Relaxed crystal structures

Nb5B3 (P63/mmc), relaxed in r2SCAN:
{"group": "P6_3/mmc", "cell": {"a": 3.237, "c": 25.187}, "sites": [["Nb", "2b", 0, 0, 0.25], ["Nb", "4f", "1/3", "2/3", 0.0511], ["Nb", "4f", "1/3", "2/3", 0.6495], ["B", "2a", 0, 0, 0], ["B", "4f", "1/3", "2/3", 0.1973]]}

Nb5B3 (I4/mcm), relaxed in r2SCAN:
{"group": "I4/mcm", "cell": {"a": 6.123, "c": 11.346}, "sites": [["Nb", "4c", 0, 0, 0], ["Nb", "16l", 0.1733, 0.6733, 0.1413], ["B", "4a", 0, 0, 0.25], ["B", "8h", 0.3898, 0.8898, 0]]}

Nb5B3 (Pmc21), relaxed in r2SCAN:
{"group": "Pmc2_1", "cell": {"a": 3.301, "b": 40.624, "c": 6.231}, "sites": [["Nb", "2b", 0.5, 0.0358, 0.3165], ["Nb", "2b", 0.5, 0.0518, 0.8344], ["Nb", "2b", 0.5, 0.1087, 0.1796], ["Nb", "2b", 0.5, 0.1292, 0.6807], ["Nb", "2b", 0.5, 0.1841, 0.325], ["Nb", "2b", 0.5, 0.2057, 0.8246], ["Nb", "2b", 0.5, 0.2603, 0.181], ["Nb", "2b", 0.5, 0.282, 0.6809], ["Nb", "2b", 0.5, 0.3365, 0.3246], ["Nb", "2b", 0.5, 0.3583, 0.8247], ["Nb", "2b", 0.5, 0.4128, 0.1812], ["Nb", "2b", 0.5, 0.4346, 0.6813], ["Nb", "2b", 0.5, 0.4891, 0.3247], ["Nb", "2a", 0, 0.0013, 0.0789], ["Nb", "2a", 0, 0.0802, 0.5049], ["Nb", "2a", 0, 0.1567, 0.0025], ["Nb", "2a", 0, 0.233, 0.503], ["Nb", "2a", 0, 0.3093, 0.0028], ["Nb", "2a", 0, 0.3856, 0.503], ["Nb", "2a", 0, 0.4619, 0.0029], ["B", "2a", 0, 0.0649, 0.1063], ["B", "2a", 0, 0.0954, 0.8942], ["B", "2a", 0, 0.1407, 0.398], ["B", "2a", 0, 0.1726, 0.6078], ["B", "2a", 0, 0.217, 0.1081], ["B", "2a", 0, 0.2491, 0.898], ["B", "2a", 0, 0.2932, 0.3976], ["B", "2a", 0, 0.3254, 0.6081], ["B", "2a", 0, 0.3695, 0.1082], ["B", "2a", 0, 0.4016, 0.8977], ["B", "2a", 0, 0.4458, 0.3977], ["B", "2a", 0, 0.4779, 0.6082]]}

Nb5B3 (Cmcm), relaxed in r2SCAN:
{"group": "Cmcm", "cell": {"a": 3.303, "b": 39.772, "c": 3.185}, "sites": [["Nb", "4c", 0, 0.032, 0.25], ["Nb", "4c", 0, 0.4222, 0.25], ["Nb", "4c", 0, 0.6422, 0.25], ["Nb", "4c", 0, 0.813, 0.25], ["Nb", "4c", 0, 0.7286, 0.25], ["B", "4c", 0, 0.4871, 0.25], ["B", "4c", 0, 0.0969, 0.25], ["B", "4c", 0, 0.8776, 0.25]]}

Nb5B3 (Cmcm), relaxed in r2SCAN:
{"group": "Cmcm", "cell": {"a": 3.303, "b": 198.5, "c": 3.184}, "sites": [["Nb", "4c", 0, 0.0064, 0.25], ["Nb", "4c", 0, 0.4844, 0.25], ["Nb", "4c", 0, 0.5284, 0.25], ["Nb", "4c", 0, 0.9624, 0.25], ["Nb", "4c", 0, 0.0504, 0.25], ["Nb", "4c", 0, 0.4404, 0.25], ["Nb", "4c", 0, 0.5724, 0.25], ["Nb", "4c", 0, 0.9184, 0.25], ["Nb", "4c", 0, 0.0944, 0.25], ["Nb", "4c", 0, 0.3964, 0.25], ["Nb", "4c", 0, 0.6164, 0.25], ["Nb", "4c", 0, 0.8744, 0.25], ["Nb", "4c", 0, 0.1384, 0.25], ["Nb", "4c", 0, 0.3524, 0.25], ["Nb", "4c", 0, 0.6604, 0.25], ["Nb", "4c", 0, 0.8305, 0.25], ["Nb", "4c", 0, 0.6778, 0.25], ["Nb", "4c", 0, 0.8137, 0.25], ["Nb", "4c", 0, 0.6948, 0.25], ["Nb", "4c", 0, 0.7967, 0.25], ["Nb", "4c", 0, 0.7118, 0.25], ["Nb", "4c", 0, 0.7797, 0.25], ["Nb", "4c", 0, 0.7288, 0.25], ["Nb", "4c", 0, 0.7627, 0.25], ["Nb", "4c", 0, 0.7458, 0.25], ["B", "4c", 0, 0.4974, 0.25], ["B", "4c", 0, 0.0194, 0.25], ["B", "4c", 0, 0.9754, 0.25], ["B", "4c", 0, 0.5414, 0.25], ["B", "4c", 0, 0.4534, 0.25], ["B", "4c", 0, 0.0634, 0.25], ["B", "4c", 0, 0.9314, 0.25], ["B", "4c", 0, 0.5854, 0.25], ["B", "4c", 0, 0.4094, 0.25], ["B", "4c", 0, 0.1074, 0.25], ["B", "4c", 0, 0.8874, 0.25], ["B", "4c", 0, 0.6294, 0.25], ["B", "4c", 0, 0.3655, 0.25], ["B", "4c", 0, 0.1514, 0.25], ["B", "4c", 0, 0.8435, 0.25]]}

Nb5B3 (P2/m), relaxed in r2SCAN:
{"group": "P2/m", "cell": {"a": 13.281, "b": 3.292, "c": 19.286, "beta": 96.57}, "sites": [["Nb", "2n", 0.1247, 0.5, 0.0919], ["Nb", "2n", -0.0052, 0.5, 0.2239], ["Nb", "2n", 0.89, 0.5, 0.3672], ["Nb", "2n", 0.3436, 0.5, 0.1832], ["Nb", "2n", 0.2208, 0.5, 0.3263], ["Nb", "2n", 0.0999, 0.5, 0.4712], ["Nb", "2n", 0.5528, 0.5, 0.2855], ["Nb", "2n", 0.4463, 0.5, 0.4272], ["Nb", "2n", 0.319, 0.5, 0.561], ["Nb", "2n", 0.2386, 0.5, 0.7863], ["Nb", "2n", 0.456, 0.5, 0.8765], ["Nb", "2n", 0.6716, 0.5, 0.9741], ["Nb", "2n", 0.879, 0.5, 0.0761], ["Nb", "1a", 0, 0, 0], ["Nb", "1d", 0.5, 0, 0], ["Nb", "2m", 0.7127, 0, 0.0963], ["Nb", "2m", 0.1718, 0, 0.2093], ["Nb", "2m", 0.0553, 0, 0.3466], ["Nb", "2m", 0.3867, 0, 0.3064], ["Nb", "2m", 0.2701, 0, 0.4436], ["Nb", "2m", 0.7214, 0, 0.3266], ["B", "2m", 0.2649, 0, 0.1021], ["B", "2m", 0.0018, 0, 0.1326], ["B", "2m", 0.9651, 0, 0.4542], ["B", "2m", 0.8854, 0, 0.269], ["B", "2m", 0.4782, 0, 0.1986], ["B", "2m", 0.5566, 0, 0.3836], ["B", "2m", 0.1764, 0, 0.5527], ["B", "2m", 0.4372, 0, 0.5189], ["B", "2m", 0.4086, 0, 0.107], ["B", "2m", 0.6195, 0, 0.2055], ["B", "2m", 0.806, 0, 0.987], ["B", "2m", 0.8791, 0, 0.1716]]}

Nb5B3 (Cmmm), relaxed in r2SCAN:
{"group": "Cmmm", "cell": {"a": 8.757, "b": 8.787, "c": 16.474}, "sites": [["Nb", "4e", 0.25, 0.25, 0], ["Nb", "8m", 0.25, 0.25, 0.2001], ["Nb", "8m", 0.25, 0.25, 0.4002], ["Nb", "8n", 0, 0.1884, 0.1025], ["Nb", "8n", 0, 0.1783, 0.3004], ["Nb", "4j", 0, 0.1791, 0.5], ["Nb", "8o", 0.3259, 0, 0.1018], ["Nb", "8o", 0.3209, 0, 0.3004], ["Nb", "4h", 0.3214, 0, 0.5], ["B", "4i", 0, 0.395, 0], ["B", "8n", 0, 0.3952, 0.2008], ["B", "8n", 0, 0.3946, 0.4], ["B", "8o", 0.1048, 0, 0.1973], ["B", "8o", 0.1054, 0, 0.3998]]}

Nb5B3 (P2/m), relaxed in r2SCAN:
{"group": "P2/m", "cell": {"a": 8.76, "b": 3.299, "c": 29.059, "beta": 93.6}, "sites": [["Nb", "2n", 0.158, 0.5, 0.0687], ["Nb", "2n", 0.6562, 0.5, 0.0316], ["Nb", "2n", 0.8511, 0.5, 0.1217], ["Nb", "2n", 0.4908, 0.5, 0.1226], ["Nb", "2n", 0.6916, 0.5, 0.219], ["Nb", "2n", 0.1814, 0.5, 0.1759], ["Nb", "2n", 0.0246, 0.5, 0.273], ["Nb", "2n", 0.3813, 0.5, 0.273], ["Nb", "2n", 0.2229, 0.5, 0.3703], ["Nb", "2n", 0.714, 0.5, 0.327], ["Nb", "2n", 0.9127, 0.5, 0.4243], ["Nb", "2n", 0.5556, 0.5, 0.4243], ["Nb", "2n", 0.2455, 0.5, 0.4784], ["Nb", "2m", 0.9079, 0, 0.0403], ["Nb", "2m", 0.4068, 0, 0.0466], ["Nb", "2m", 0.9374, 0, 0.1973], ["Nb", "2m", 0.4359, 0, 0.1975], ["Nb", "2m", 0.9684, 0, 0.3487], ["Nb", "2m", 0.4685, 0, 0.3487], ["Nb", "1c", 0, 0, 0.5], ["Nb", "1g", 0.5, 0, 0.5], ["B", "2m", 0.0634, 0, 0.1206], ["B", "2m", 0.2733, 0, 0.1212], ["B", "2m", 0.6661, 0, 0.0911], ["B", "2m", 0.6803, 0, 0.1538], ["B", "2m", 0.5975, 0, 0.273], ["B", "2m", 0.808, 0, 0.273], ["B", "2m", 0.1961, 0, 0.2413], ["B", "2m", 0.2093, 0, 0.3049], ["B", "2m", 0.1288, 0, 0.4243], ["B", "2m", 0.3397, 0, 0.4243], ["B", "2m", 0.7275, 0, 0.3924], ["B", "2m", 0.7408, 0, 0.4562]]}

Nb5B3 (Amm2), relaxed in r2SCAN:
{"group": "Amm2", "cell": {"a": 3.297, "b": 81.641, "c": 6.214}, "sites": [["Nb", "4e", 0.5, 0.0186, 0.3082], ["Nb", "4e", 0.5, 0.0275, 0.8315], ["Nb", "4e", 0.5, 0.0551, 0.1789], ["Nb", "4e", 0.5, 0.0654, 0.6773], ["Nb", "4e", 0.5, 0.0927, 0.3223], ["Nb", "4e", 0.5, 0.1034, 0.8221], ["Nb", "4e", 0.5, 0.1306, 0.1788], ["Nb", "4e", 0.5, 0.1414, 0.6789], ["Nb", "4e", 0.5, 0.1686, 0.322], ["Nb", "4e", 0.5, 0.1794, 0.822], ["Nb", "4e", 0.5, 0.2066, 0.1789], ["Nb", "4e", 0.5, 0.2174, 0.679], ["Nb", "4e", 0.5, 0.2446, 0.3221], ["Nb", "2a", 0, 0, 0.0423], ["Nb", "2a", 0, 0, 0.6032], ["Nb", "4d", 0, 0.0408, 0.5005], ["Nb", "4d", 0, 0.079, 0.0001], ["Nb", "4d", 0, 0.117, 0.5005], ["Nb", "4d", 0, 0.155, 0.0003], ["Nb", "4d", 0, 0.193, 0.5005], ["Nb", "4d", 0, 0.231, 0.0005], ["B", "4d", 0, 0.0332, 0.1031], ["B", "4d", 0, 0.0487, 0.8931], ["B", "4d", 0, 0.0711, 0.3954], ["B", "4d", 0, 0.087, 0.6054], ["B", "4d", 0, 0.109, 0.1056], ["B", "4d", 0, 0.125, 0.8954], ["B", "4d", 0, 0.147, 0.3951], ["B", "4d", 0, 0.163, 0.6056], ["B", "4d", 0, 0.185, 0.1058], ["B", "4d", 0, 0.201, 0.8952], ["B", "4d", 0, 0.223, 0.3952], ["B", "4d", 0, 0.239, 0.6058]]}

Nb5B3 (Pnma), relaxed in r2SCAN:
{"group": "Pnma", "cell": {"a": 6.232, "b": 3.305, "c": 40.72}, "sites": [["Nb", "4c", 0.1225, 0.25, 0.0162], ["Nb", "4c", 0.6335, 0.25, 0.031], ["Nb", "4c", -0.0192, 0.25, 0.0879], ["Nb", "4c", 0.4823, 0.25, 0.1084], ["Nb", "4c", 0.1265, 0.25, 0.1632], ["Nb", "4c", 0.6261, 0.25, 0.1847], ["Nb", "4c", -0.0176, 0.25, 0.2392], ["Nb", "4c", 0.3079, 0.75, 0.0595], ["Nb", "4c", 0.8038, 0.75, 0.136], ["Nb", "4c", 0.3044, 0.75, 0.2119], ["B", "4c", 0.9069, 0.75, 0.0449], ["B", "4c", 0.696, 0.75, 0.075], ["B", "4c", 0.1996, 0.75, 0.1199], ["B", "4c", 0.4091, 0.75, 0.1517], ["B", "4c", 0.9097, 0.75, 0.196], ["B", "4c", 0.6994, 0.75, 0.228]]}

Nb5B3 (P-1), relaxed in r2SCAN:
{"group": "P-1", "cell": {"a": 3.184, "b": 3.303, "c": 59.589, "alpha": 91.58, "beta": 90.15, "gamma": 90}, "sites": [["Nb", "2i", 0.2287, 0.3145, 0.1275], ["Nb", "2i", 0.2342, 0.3433, 0.1852], ["Nb", "2i", 0.2234, 0.286, 0.0707], ["Nb", "2i", 0.2379, 0.8799, 0.2588], ["Nb", "2i", 0.2415, 0.4164, 0.3321], ["Nb", "2i", 0.2452, 0.9529, 0.4054], ["Nb", "2i", 0.2414, 0.2573, 0.0142], ["Nb", "2i", 0.2489, 0.4894, 0.4787], ["Nb", "2i", 0.2526, 0.0259, 0.552], ["Nb", "2i", 0.2716, 0.2282, 0.9574], ["Nb", "2i", 0.2563, 0.5624, 0.6253], ["Nb", "2i", 0.26, 0.0989, 0.6986], ["Nb", "2i", 0.2754, 0.1998, 0.9009], ["Nb", "2i", 0.2637, 0.6353, 0.7718], ["Nb", "2i", 0.2678, 0.1717, 0.8448], ["B", "2i", 0.2356, 0.8584, 0.2154], ["B", "2i", 0.2393, 0.3948, 0.2887], ["B", "2i", 0.243, 0.9313, 0.362], ["B", "2i", 0.2467, 0.4678, 0.4353], ["B", "2i", 0.2504, 0.0043, 0.5086], ["B", "2i", 0.2541, 0.5408, 0.5819], ["B", "2i", 0.2578, 0.0773, 0.6552], ["B", "2i", 0.2615, 0.6138, 0.7285], ["B", "2i", 0.2652, 0.1502, 0.8016]]}
